Relaxed surfaces of AlNi3Pt4 (P4/mmm)

Miller indices refer to the conventional cell with roughly a = 3.9 Å, c = 7.2 Å. A slab's termination, or an adsorbate's site, needn't be the most stable one. Unless it was free, the lattice is the bulk crystal's, which may come from another functional.

A (111) slab (12 Al, 36 Ni and 48 Pt atoms), relaxed in RPBE with the first 48 atoms held:
96
Lattice="5.5384 0 0 0 31.1453 0 0 0 21.3435" pbc="T T F"
Pt 1.385 3.632 9.056
Pt 4.154 3.632 9.056
Pt 1.385 11.421 9.057
Pt 4.154 11.421 9.057
Pt 1.385 19.203 9.056
Pt 4.154 19.203 9.056
Pt 1.385 26.992 9.057
Pt 4.154 26.992 9.057
Ni 0 1.431 9.7
Ni 2.769 1.426 9.698
Ni 0 9.223 9.702
Ni 2.769 9.218 9.7
Ni 0 17.003 9.7
Ni 2.769 17.005 9.701
Ni 0 24.788 9.7
Ni 2.769 24.791 9.701
Pt 1.385 7.016 10.344
Pt 4.154 7.016 10.344
Pt 1.385 14.802 10.344
Pt 4.154 14.802 10.344
Pt 1.385 22.59 10.345
Pt 4.154 22.59 10.345
Pt 1.385 30.373 10.343
Pt 4.154 30.373 10.343
Al 0 4.832 10.994
Ni 2.769 4.832 10.994
Ni 0 12.617 10.994
Al 2.769 12.621 10.995
Al 0 20.404 10.994
Ni 2.769 20.404 10.994
Ni 0 28.192 10.995
Al 2.769 28.188 10.993
Pt 1.385 2.647 11.644
Pt 4.154 2.647 11.644
Pt 1.385 10.436 11.645
Pt 4.154 10.436 11.645
Pt 1.385 18.219 11.644
Pt 4.154 18.219 11.644
Pt 1.385 26.007 11.645
Pt 4.154 26.007 11.645
Ni 0 0.441 12.286
Ni 2.769 0.446 12.288
Ni 0 8.233 12.288
Ni 2.769 8.238 12.29
Ni 0 16.02 12.289
Ni 2.769 16.018 12.288
Ni 0 23.806 12.289
Ni 2.769 23.804 12.288
Ni 0 2.248 7.354
Ni 2.769 2.236 7.362
Ni 0 10.022 7.362
Ni 2.769 10.041 7.361
Ni 0 17.82 7.353
Ni 2.769 17.81 7.36
Ni 0 25.592 7.361
Ni 2.769 25.613 7.36
Pt 1.388 0.12 7.776
Pt 4.151 0.12 7.776
Pt 1.381 7.907 7.781
Pt 4.157 7.907 7.781
Pt 1.388 15.694 7.777
Pt 4.15 15.694 7.777
Pt 1.382 23.478 7.78
Pt 4.157 23.478 7.78
Ni 0 5.754 8.411
Al 2.769 5.757 8.447
Al 0 13.542 8.45
Ni 2.769 13.547 8.41
Ni 0 21.326 8.412
Al 2.769 21.328 8.448
Al 0 29.115 8.449
Ni 2.769 29.118 8.41
Pt 1.371 5.978 12.931
Pt 4.167 5.978 12.931
Pt 1.396 13.761 12.936
Pt 4.142 13.761 12.936
Pt 1.37 21.549 12.931
Pt 4.168 21.549 12.931
Pt 1.397 29.332 12.936
Pt 4.141 29.332 12.936
Ni 0 3.877 13.584
Al 2.769 3.876 13.565
Al 0 11.663 13.568
Ni 2.769 11.665 13.587
Ni 0 19.449 13.584
Al 2.769 19.449 13.564
Al 0 27.235 13.567
Ni 2.769 27.235 13.586
Pt 1.393 1.754 14.165
Pt 4.145 1.754 14.165
Pt 1.375 9.546 14.167
Pt 4.164 9.546 14.167
Pt 1.394 17.328 14.166
Pt 4.144 17.328 14.166
Pt 1.376 25.116 14.166
Pt 4.162 25.116 14.166

A (111) slab (12 Al, 36 Ni and 48 Pt atoms), relaxed in RPBE with the first 48 atoms held:
96
Lattice="5.5384 0 0 0 31.1453 0 0 0 21.3435" pbc="T T F"
Ni 0 2.248 6.104
Ni 2.769 2.236 6.112
Ni 0 10.022 6.112
Ni 2.769 10.041 6.111
Ni 0 17.82 6.103
Ni 2.769 17.81 6.11
Ni 0 25.592 6.111
Ni 2.769 25.613 6.11
Pt 1.388 0.12 6.526
Pt 4.151 0.12 6.526
Pt 1.381 7.907 6.531
Pt 4.157 7.907 6.531
Pt 1.388 15.694 6.527
Pt 4.15 15.694 6.527
Pt 1.382 23.478 6.53
Pt 4.157 23.478 6.53
Ni 0 5.754 7.161
Al 2.769 5.757 7.197
Al 0 13.542 7.2
Ni 2.769 13.547 7.16
Ni 0 21.326 7.162
Al 2.769 21.328 7.198
Al 0 29.115 7.199
Ni 2.769 29.118 7.16
Pt 1.385 3.632 7.806
Pt 4.154 3.632 7.806
Pt 1.385 11.421 7.807
Pt 4.154 11.421 7.807
Pt 1.385 19.203 7.806
Pt 4.154 19.203 7.806
Pt 1.385 26.992 7.807
Pt 4.154 26.992 7.807
Ni 2.769 1.426 8.448
Ni 0 17.003 8.45
Ni 0 24.788 8.45
Ni 0 1.431 8.45
Ni 0 9.223 8.452
Ni 2.769 9.218 8.45
Ni 2.769 17.005 8.451
Ni 2.769 24.791 8.451
Pt 1.385 7.016 9.094
Pt 4.154 7.016 9.094
Pt 1.385 14.802 9.094
Pt 4.154 14.802 9.094
Pt 1.385 22.59 9.095
Pt 4.154 22.59 9.095
Pt 1.385 30.373 9.093
Pt 4.154 30.373 9.093
Al 0 4.832 9.782
Ni 2.769 4.818 9.754
Ni 0 12.603 9.759
Al 2.769 12.621 9.782
Al 0 20.405 9.781
Ni 2.769 20.391 9.753
Ni 0 28.173 9.758
Al 2.769 28.192 9.781
Pt 1.386 2.594 10.365
Pt 4.152 2.594 10.365
Pt 1.384 10.381 10.369
Pt 4.155 10.381 10.369
Pt 1.385 18.168 10.367
Pt 4.153 18.168 10.367
Pt 1.383 25.951 10.368
Pt 4.155 25.951 10.368
Ni 2.769 0.347 11.141
Ni 0 0.363 11.057
Ni 2.769 8.155 11.06
Ni 0 15.937 11.058
Ni 2.769 15.921 11.141
Ni 2.769 23.726 11.061
Ni 0 8.136 11.15
Ni 0 23.707 11.152
Pt 1.374 5.924 11.701
Pt 4.164 5.924 11.701
Pt 1.393 13.709 11.707
Pt 4.146 13.709 11.707
Pt 1.374 21.495 11.701
Pt 4.164 21.495 11.701
Pt 1.393 29.28 11.706
Pt 4.146 29.28 11.706
Ni 0 3.821 12.324
Al 2.769 3.814 12.301
Al 0 11.603 12.304
Ni 2.769 11.612 12.326
Ni 0 19.394 12.325
Al 2.769 19.386 12.301
Al 0 27.175 12.303
Ni 2.769 27.184 12.325
Pt 1.389 1.713 12.911
Pt 4.149 1.713 12.911
Pt 1.38 9.507 12.915
Pt 4.158 9.507 12.915
Pt 1.389 17.286 12.912
Pt 4.149 17.286 12.912
Pt 1.38 25.079 12.916
Pt 4.158 25.079 12.916

A (111) slab (12 Al, 36 Ni and 48 Pt atoms), relaxed in RPBE with the first 48 atoms held:
96
Lattice="5.5384 0 0 0 31.1453 0 0 0 21.3435" pbc="T T F"
Pt 1.393 1.754 5.929
Pt 4.145 1.754 5.929
Pt 1.375 9.546 5.927
Pt 4.164 9.546 5.927
Pt 1.394 17.328 5.927
Pt 4.144 17.328 5.927
Pt 1.376 25.116 5.928
Pt 4.162 25.116 5.928
Ni 0 3.877 6.509
Al 2.769 3.876 6.528
Al 0 11.663 6.526
Ni 2.769 11.665 6.507
Ni 0 19.449 6.509
Al 2.769 19.449 6.529
Al 0 27.235 6.527
Ni 2.769 27.235 6.507
Pt 1.371 5.978 7.162
Pt 4.167 5.978 7.162
Pt 1.396 13.761 7.158
Pt 4.142 13.761 7.158
Pt 1.37 21.549 7.162
Pt 4.168 21.549 7.162
Pt 1.397 29.332 7.158
Pt 4.141 29.332 7.158
Ni 0 0.441 7.807
Ni 2.769 0.446 7.805
Ni 0 8.233 7.805
Ni 2.769 8.238 7.803
Ni 0 16.02 7.805
Ni 2.769 16.018 7.805
Ni 0 23.806 7.805
Ni 2.769 23.804 7.806
Pt 1.385 2.647 8.449
Pt 4.154 2.647 8.449
Pt 1.385 10.436 8.448
Pt 4.154 10.436 8.448
Pt 1.385 18.219 8.45
Pt 4.154 18.219 8.45
Pt 1.385 26.007 8.449
Pt 4.154 26.007 8.449
Al 0 4.832 9.099
Ni 2.769 4.832 9.099
Ni 0 12.617 9.1
Al 2.769 12.621 9.098
Al 0 20.404 9.099
Ni 2.769 20.404 9.099
Ni 0 28.192 9.099
Al 2.769 28.188 9.1
Pt 1.386 7.03 9.717
Pt 4.153 7.03 9.717
Pt 1.384 14.817 9.718
Pt 4.154 14.817 9.718
Pt 1.385 22.602 9.718
Pt 4.153 22.602 9.718
Pt 1.385 30.388 9.719
Pt 4.153 30.388 9.719
Ni 0 1.465 10.439
Ni 2.769 1.471 10.384
Ni 0 9.266 10.379
Ni 2.769 9.259 10.437
Ni 0 17.039 10.44
Ni 2.769 17.045 10.385
Ni 0 24.837 10.38
Ni 2.769 24.831 10.438
Pt 1.386 3.745 11.086
Pt 4.152 3.745 11.086
Pt 1.383 11.543 11.089
Pt 4.156 11.543 11.089
Pt 1.386 19.319 11.087
Pt 4.152 19.319 11.087
Pt 1.382 27.115 11.09
Pt 4.156 27.115 11.09
Ni 0 5.846 11.694
Al 2.769 5.842 11.658
Al 0 13.635 11.66
Ni 2.769 13.644 11.699
Ni 0 21.419 11.696
Al 2.769 21.415 11.66
Al 0 29.207 11.661
Ni 2.769 29.216 11.7
Pt 1.388 0.195 12.303
Pt 4.15 0.195 12.303
Pt 1.381 7.98 12.294
Pt 4.157 7.98 12.294
Pt 1.388 15.768 12.303
Pt 4.15 15.768 12.303
Pt 1.381 23.552 12.295
Pt 4.157 23.552 12.295
Ni 2.769 2.303 12.728
Ni 0 10.085 12.725
Ni 2.769 10.114 12.742
Ni 2.769 17.876 12.729
Ni 0 25.657 12.726
Ni 2.769 25.687 12.742
Ni 0 2.322 12.752
Ni 0 17.895 12.753

A (111) slab with H added as an adsorbate (12 Al, 1 H, 36 Ni and 48 Pt atoms, net moment 0.3 μB), relaxed in RPBE with the first 48 atoms held:
97
Lattice="5.5384 0 0 0 31.1453 0 0 0 21.3435" pbc="T T F"
Ni 0 2.248 6.104
Ni 2.769 2.236 6.112
Ni 0 10.022 6.112
Ni 2.769 10.041 6.111
Ni 0 17.82 6.103
Ni 2.769 17.81 6.11
Ni 0 25.592 6.111
Ni 2.769 25.613 6.11
Pt 1.388 0.12 6.526
Pt 4.151 0.12 6.526
Pt 1.381 7.907 6.531
Pt 4.157 7.907 6.531
Pt 1.388 15.694 6.527
Pt 4.15 15.694 6.527
Pt 1.382 23.478 6.53
Pt 4.157 23.478 6.53
Ni 0 5.754 7.161
Al 2.769 5.757 7.197
Al 0 13.542 7.2
Ni 2.769 13.547 7.16
Ni 0 21.326 7.162
Al 2.769 21.328 7.198
Al 0 29.115 7.199
Ni 2.769 29.118 7.16
Pt 1.385 3.632 7.806
Pt 4.154 3.632 7.806
Pt 1.385 11.421 7.807
Pt 4.154 11.421 7.807
Pt 1.385 19.203 7.806
Pt 4.154 19.203 7.806
Pt 1.385 26.992 7.807
Pt 4.154 26.992 7.807
Ni 2.769 1.426 8.448
Ni 0 17.003 8.45
Ni 0 24.788 8.45
Ni 0 1.431 8.45
Ni 0 9.223 8.452
Ni 2.769 9.218 8.45
Ni 2.769 17.005 8.451
Ni 2.769 24.791 8.451
Pt 1.385 7.016 9.094
Pt 4.154 7.016 9.094
Pt 1.385 14.802 9.094
Pt 4.154 14.802 9.094
Pt 1.385 22.59 9.095
Pt 4.154 22.59 9.095
Pt 1.385 30.373 9.093
Pt 4.154 30.373 9.093
Al 0 4.829 9.782
Ni 2.769 4.816 9.752
Ni 0 12.603 9.758
Al 2.769 12.62 9.783
Al 0 20.387 9.787
Ni 2.769 20.382 9.752
Ni 0 28.17 9.757
Al 2.769 28.185 9.782
Pt 1.386 2.591 10.367
Pt 4.152 2.591 10.367
Pt 1.383 10.379 10.37
Pt 4.155 10.379 10.37
Pt 1.388 18.157 10.373
Pt 4.151 18.157 10.373
Pt 1.383 25.942 10.37
Pt 4.156 25.942 10.37
Ni 2.769 0.341 11.144
Ni 0 0.359 11.061
Ni 2.769 8.153 11.065
Ni 0 15.942 11.066
Ni 2.769 15.935 11.139
Ni 2.769 23.711 11.072
Ni 0 8.133 11.154
Ni 0 23.692 11.16
Pt 1.373 5.917 11.7
Pt 4.165 5.917 11.7
Pt 1.394 13.708 11.705
Pt 4.144 13.708 11.705
Pt 1.373 21.471 11.697
Pt 4.166 21.471 11.697
Pt 1.393 29.269 11.705
Pt 4.145 29.269 11.705
Ni 0 3.816 12.326
Al 2.769 3.81 12.304
Al 0 11.605 12.305
Ni 2.769 11.61 12.328
Ni 0 19.371 12.345
Al 2.769 19.37 12.311
Al 0 27.166 12.305
Ni 2.769 27.173 12.327
Pt 1.389 1.709 12.911
Pt 4.149 1.709 12.911
Pt 1.38 9.508 12.916
Pt 4.158 9.508 12.916
Pt 1.38 25.071 12.917
Pt 4.158 25.071 12.917
Pt 1.416 17.255 12.977
Pt 4.122 17.255 12.977
H 5.538 17.215 14.026

A (111) slab with H added as an adsorbate (12 Al, 1 H, 36 Ni and 48 Pt atoms, net moment 0.5 μB), relaxed in RPBE with the first 48 atoms held:
97
Lattice="5.5384 0 0 0 31.1453 0 0 0 21.3435" pbc="T T F"
Pt 1.393 1.754 5.929
Pt 4.145 1.754 5.929
Pt 1.375 9.546 5.927
Pt 4.164 9.546 5.927
Pt 1.394 17.328 5.927
Pt 4.144 17.328 5.927
Pt 1.376 25.116 5.928
Pt 4.162 25.116 5.928
Ni 0 3.877 6.509
Al 2.769 3.876 6.528
Al 0 11.663 6.526
Ni 2.769 11.665 6.507
Ni 0 19.449 6.509
Al 2.769 19.449 6.529
Al 0 27.235 6.527
Ni 2.769 27.235 6.507
Pt 1.371 5.978 7.162
Pt 4.167 5.978 7.162
Pt 1.396 13.761 7.158
Pt 4.142 13.761 7.158
Pt 1.37 21.549 7.162
Pt 4.168 21.549 7.162
Pt 1.397 29.332 7.158
Pt 4.141 29.332 7.158
Ni 0 0.441 7.807
Ni 2.769 0.446 7.805
Ni 0 8.233 7.805
Ni 2.769 8.238 7.803
Ni 0 16.02 7.805
Ni 2.769 16.018 7.805
Ni 0 23.806 7.805
Ni 2.769 23.804 7.806
Pt 1.385 2.647 8.449
Pt 4.154 2.647 8.449
Pt 1.385 10.436 8.448
Pt 4.154 10.436 8.448
Pt 1.385 18.219 8.45
Pt 4.154 18.219 8.45
Pt 1.385 26.007 8.449
Pt 4.154 26.007 8.449
Al 0 4.832 9.099
Ni 2.769 4.832 9.099
Ni 0 12.617 9.1
Al 2.769 12.621 9.098
Al 0 20.404 9.099
Ni 2.769 20.404 9.099
Ni 0 28.192 9.099
Al 2.769 28.188 9.1
Pt 1.383 7.034 9.736
Pt 4.152 7.034 9.715
Pt 1.386 14.818 9.719
Pt 4.155 14.815 9.721
Pt 1.385 22.602 9.72
Pt 4.154 22.603 9.72
Pt 1.385 30.388 9.721
Pt 4.153 30.389 9.721
Ni 2.768 1.472 10.387
Ni 5.538 1.465 10.441
Ni 2.767 9.26 10.426
Ni 5.537 9.267 10.372
Ni 0.001 17.038 10.443
Ni 2.77 17.044 10.387
Ni 0 24.838 10.381
Ni 2.769 24.831 10.439
Pt 1.385 3.747 11.085
Pt 4.149 3.745 11.087
Pt 1.391 11.545 11.07
Pt 4.168 11.526 11.112
Pt 1.387 19.322 11.087
Pt 4.154 19.321 11.088
Pt 1.382 27.116 11.091
Pt 4.156 27.116 11.091
Al 2.772 5.849 11.663
Ni 5.532 5.845 11.685
Al 0.001 13.633 11.661
Ni 2.778 13.64 11.699
Ni 0 21.421 11.698
Al 2.77 21.418 11.663
Al 0 29.21 11.662
Ni 2.769 29.218 11.701
Pt 1.387 0.196 12.306
Pt 4.149 0.197 12.306
Pt 1.372 7.959 12.315
Pt 4.156 7.985 12.276
Pt 1.39 15.762 12.305
Pt 4.153 15.768 12.306
Pt 1.382 23.554 12.298
Pt 4.158 23.554 12.298
Ni 2.766 2.304 12.731
Ni 2.768 17.874 12.728
Ni 0.001 25.66 12.727
Ni 2.769 25.688 12.745
Ni 0 2.324 12.752
Ni 0.007 10.109 12.759
Ni 2.761 10.131 12.758
Ni 0.005 17.894 12.752
H 1.374 9.272 13.547

A (111) slab with H added as an adsorbate (12 Al, 1 H, 36 Ni and 48 Pt atoms, net moment 0.6 μB), relaxed in RPBE with the first 48 atoms held:
97
Lattice="5.5384 0 0 0 31.1453 0 0 0 21.3435" pbc="T T F"
Ni 0 2.248 6.104
Ni 2.769 2.236 6.112
Ni 0 10.022 6.112
Ni 2.769 10.041 6.111
Ni 0 17.82 6.103
Ni 2.769 17.81 6.11
Ni 0 25.592 6.111
Ni 2.769 25.613 6.11
Pt 1.388 0.12 6.526
Pt 4.151 0.12 6.526
Pt 1.381 7.907 6.531
Pt 4.157 7.907 6.531
Pt 1.388 15.694 6.527
Pt 4.15 15.694 6.527
Pt 1.382 23.478 6.53
Pt 4.157 23.478 6.53
Ni 0 5.754 7.161
Al 2.769 5.757 7.197
Al 0 13.542 7.2
Ni 2.769 13.547 7.16
Ni 0 21.326 7.162
Al 2.769 21.328 7.198
Al 0 29.115 7.199
Ni 2.769 29.118 7.16
Pt 1.385 3.632 7.806
Pt 4.154 3.632 7.806
Pt 1.385 11.421 7.807
Pt 4.154 11.421 7.807
Pt 1.385 19.203 7.806
Pt 4.154 19.203 7.806
Pt 1.385 26.992 7.807
Pt 4.154 26.992 7.807
Ni 2.769 1.426 8.448
Ni 0 17.003 8.45
Ni 0 24.788 8.45
Ni 0 1.431 8.45
Ni 0 9.223 8.452
Ni 2.769 9.218 8.45
Ni 2.769 17.005 8.451
Ni 2.769 24.791 8.451
Pt 1.385 7.016 9.094
Pt 4.154 7.016 9.094
Pt 1.385 14.802 9.094
Pt 4.154 14.802 9.094
Pt 1.385 22.59 9.095
Pt 4.154 22.59 9.095
Pt 1.385 30.373 9.093
Pt 4.154 30.373 9.093
Al 0 4.834 9.782
Ni 2.769 4.82 9.751
Ni 0 12.601 9.757
Al 2.769 12.618 9.783
Al 0 20.402 9.782
Ni 2.769 20.389 9.753
Ni 0 28.184 9.757
Al 2.769 28.207 9.805
Pt 1.385 2.6 10.366
Pt 4.154 2.601 10.366
Pt 1.383 10.377 10.371
Pt 4.155 10.377 10.371
Pt 1.386 18.166 10.369
Pt 4.153 18.166 10.368
Pt 1.386 25.961 10.369
Pt 4.152 25.961 10.369
Ni 0 0.362 11.042
Ni 2.77 0.372 11.111
Ni 2.769 8.151 11.064
Ni 0 15.934 11.062
Ni 2.769 15.916 11.146
Ni 0 23.712 11.14
Ni 2.769 23.728 11.056
Ni 0 8.131 11.153
Pt 1.374 5.917 11.703
Pt 4.165 5.917 11.703
Pt 1.393 13.699 11.706
Pt 4.145 13.699 11.706
Pt 1.373 21.494 11.701
Pt 4.165 21.494 11.701
Pt 1.377 29.298 11.757
Pt 4.162 29.298 11.757
Ni 0.001 3.817 12.331
Al 2.77 3.81 12.307
Al 0 11.597 12.308
Ni 2.769 11.604 12.33
Ni 0 19.392 12.327
Al 2.769 19.388 12.304
Al 0 27.16 12.295
Ni 2.769 27.168 12.373
Pt 1.389 1.705 12.904
Pt 4.151 1.705 12.904
Pt 1.38 9.501 12.916
Pt 4.158 9.501 12.916
Pt 1.389 17.286 12.912
Pt 4.149 17.286 12.912
Pt 1.38 25.058 12.91
Pt 4.159 25.059 12.91
H 2.768 28.918 12.879

A (111) slab with OH added as an adsorbate (12 Al, 1 H, 36 Ni, 1 O and 48 Pt atoms, net moment 0.1 μB), relaxed in RPBE with the first 48 atoms held:
98
Lattice="5.5384 0 0 0 31.1453 0 0 0 21.3435" pbc="T T F"
Pt 1.393 1.754 5.929
Pt 4.145 1.754 5.929
Pt 1.375 9.546 5.927
Pt 4.164 9.546 5.927
Pt 1.394 17.328 5.927
Pt 4.144 17.328 5.927
Pt 1.376 25.116 5.928
Pt 4.162 25.116 5.928
Ni 0 3.877 6.509
Al 2.769 3.876 6.528
Al 0 11.663 6.526
Ni 2.769 11.665 6.507
Ni 0 19.449 6.509
Al 2.769 19.449 6.529
Al 0 27.235 6.527
Ni 2.769 27.235 6.507
Pt 1.371 5.978 7.162
Pt 4.167 5.978 7.162
Pt 1.396 13.761 7.158
Pt 4.142 13.761 7.158
Pt 1.37 21.549 7.162
Pt 4.168 21.549 7.162
Pt 1.397 29.332 7.158
Pt 4.141 29.332 7.158
Ni 0 0.441 7.807
Ni 2.769 0.446 7.805
Ni 0 8.233 7.805
Ni 2.769 8.238 7.803
Ni 0 16.02 7.805
Ni 2.769 16.018 7.805
Ni 0 23.806 7.805
Ni 2.769 23.804 7.806
Pt 1.385 2.647 8.449
Pt 4.154 2.647 8.449
Pt 1.385 10.436 8.448
Pt 4.154 10.436 8.448
Pt 1.385 18.219 8.45
Pt 4.154 18.219 8.45
Pt 1.385 26.007 8.449
Pt 4.154 26.007 8.449
Al 0 4.832 9.099
Ni 2.769 4.832 9.099
Ni 0 12.617 9.1
Al 2.769 12.621 9.098
Al 0 20.404 9.099
Ni 2.769 20.404 9.099
Ni 0 28.192 9.099
Al 2.769 28.188 9.1
Pt 1.385 7.035 9.719
Pt 4.152 7.034 9.718
Pt 1.383 14.84 9.721
Pt 4.151 14.833 9.708
Pt 1.386 22.599 9.717
Pt 4.154 22.602 9.717
Pt 1.385 30.389 9.721
Pt 4.153 30.389 9.721
Ni 0 1.467 10.442
Ni 2.769 1.474 10.387
Ni 2.771 9.269 10.439
Ni 5.535 9.276 10.382
Ni 2.777 17.06 10.392
Ni 0.001 24.834 10.381
Ni 2.772 24.827 10.438
Ni 0 17.057 10.451
Pt 4.164 19.313 11.031
Pt 1.386 3.752 11.088
Pt 4.153 3.752 11.088
Pt 1.38 11.554 11.094
Pt 4.153 11.575 11.099
Pt 1.396 19.25 11.125
Pt 1.383 27.112 11.093
Pt 4.157 27.114 11.091
Ni 0 5.855 11.695
Al 2.768 5.851 11.66
Al 0.022 13.667 11.662
Ni 2.741 13.674 11.699
Ni 0.018 21.397 11.681
Al 2.762 21.395 11.652
Al 0 29.208 11.661
Ni 2.77 29.216 11.699
Pt 1.388 0.196 12.306
Pt 4.15 0.196 12.306
Pt 1.38 7.991 12.296
Pt 4.156 7.986 12.296
Pt 4.162 15.748 12.27
Pt 1.399 15.852 12.297
Pt 1.384 23.54 12.294
Pt 4.161 23.53 12.295
Ni 2.769 2.305 12.729
Ni 2.774 10.124 12.741
Ni 5.53 10.096 12.723
Ni 5.536 25.645 12.722
Ni 2.775 25.672 12.738
Ni 0.001 2.325 12.752
Ni 2.848 17.939 12.895
Ni 5.451 17.962 12.902
O 4.144 18.258 14.316
H 4.149 17.525 14.956

A (111) slab with OH added as an adsorbate (12 Al, 1 H, 36 Ni, 1 O and 48 Pt atoms, net moment 0.2 μB), relaxed in RPBE with the first 48 atoms held:
98
Lattice="5.5384 0 0 0 31.1453 0 0 0 21.3435" pbc="T T F"
Pt 1.393 1.754 5.929
Pt 4.145 1.754 5.929
Pt 1.375 9.546 5.927
Pt 4.164 9.546 5.927
Pt 1.394 17.328 5.927
Pt 4.144 17.328 5.927
Pt 1.376 25.116 5.928
Pt 4.162 25.116 5.928
Ni 0 3.877 6.509
Al 2.769 3.876 6.528
Al 0 11.663 6.526
Ni 2.769 11.665 6.507
Ni 0 19.449 6.509
Al 2.769 19.449 6.529
Al 0 27.235 6.527
Ni 2.769 27.235 6.507
Pt 1.371 5.978 7.162
Pt 4.167 5.978 7.162
Pt 1.396 13.761 7.158
Pt 4.142 13.761 7.158
Pt 1.37 21.549 7.162
Pt 4.168 21.549 7.162
Pt 1.397 29.332 7.158
Pt 4.141 29.332 7.158
Ni 0 0.441 7.807
Ni 2.769 0.446 7.805
Ni 0 8.233 7.805
Ni 2.769 8.238 7.803
Ni 0 16.02 7.805
Ni 2.769 16.018 7.805
Ni 0 23.806 7.805
Ni 2.769 23.804 7.806
Pt 1.385 2.647 8.449
Pt 4.154 2.647 8.449
Pt 1.385 10.436 8.448
Pt 4.154 10.436 8.448
Pt 1.385 18.219 8.45
Pt 4.154 18.219 8.45
Pt 1.385 26.007 8.449
Pt 4.154 26.007 8.449
Al 0 4.832 9.099
Ni 2.769 4.832 9.099
Ni 0 12.617 9.1
Al 2.769 12.621 9.098
Al 0 20.404 9.099
Ni 2.769 20.404 9.099
Ni 0 28.192 9.099
Al 2.769 28.188 9.1
Pt 1.385 7.027 9.716
Pt 4.153 7.028 9.716
Pt 1.385 14.831 9.72
Pt 4.154 14.831 9.719
Pt 1.383 22.618 9.739
Pt 4.157 22.619 9.74
Pt 1.374 30.353 9.728
Pt 4.164 30.355 9.726
Ni 0 1.416 10.433
Ni 2.766 1.416 10.362
Ni 0 9.264 10.379
Ni 2.769 9.257 10.437
Ni 0 17.082 10.45
Ni 2.769 17.083 10.393
Ni 2.77 24.844 10.435
Ni 0.002 24.859 10.384
Pt 1.382 27.105 11.017
Pt 4.161 27.104 11.016
Pt 1.384 3.708 11.088
Pt 4.15 3.702 11.091
Pt 4.155 11.55 11.095
Pt 1.383 11.55 11.095
Pt 1.386 19.404 11.112
Pt 4.154 19.404 11.113
Al 2.769 5.817 11.646
Ni 5.536 5.819 11.681
Al 0 13.649 11.655
Ni 2.769 13.661 11.697
Ni 0.002 21.522 11.742
Al 2.772 21.522 11.693
Ni 2.771 29.151 11.692
Pt 1.356 0.051 12.304
Pt 4.165 0.07 12.299
Pt 1.38 7.96 12.291
Pt 4.156 7.961 12.291
Pt 1.387 15.792 12.298
Pt 4.152 15.792 12.298
Pt 1.376 23.684 12.325
Pt 4.175 23.688 12.326
Al 5.515 28.895 12.364
Ni 0.004 2.228 12.722
Ni 2.754 2.178 12.677
Ni 0 10.071 12.716
Ni 2.768 10.1 12.735
Ni 0.001 17.929 12.742
Ni 2.77 17.905 12.714
Ni 2.775 25.794 12.748
Ni 0.013 25.907 12.916
O 5.499 27.818 13.881
H 0.659 27.943 14.546
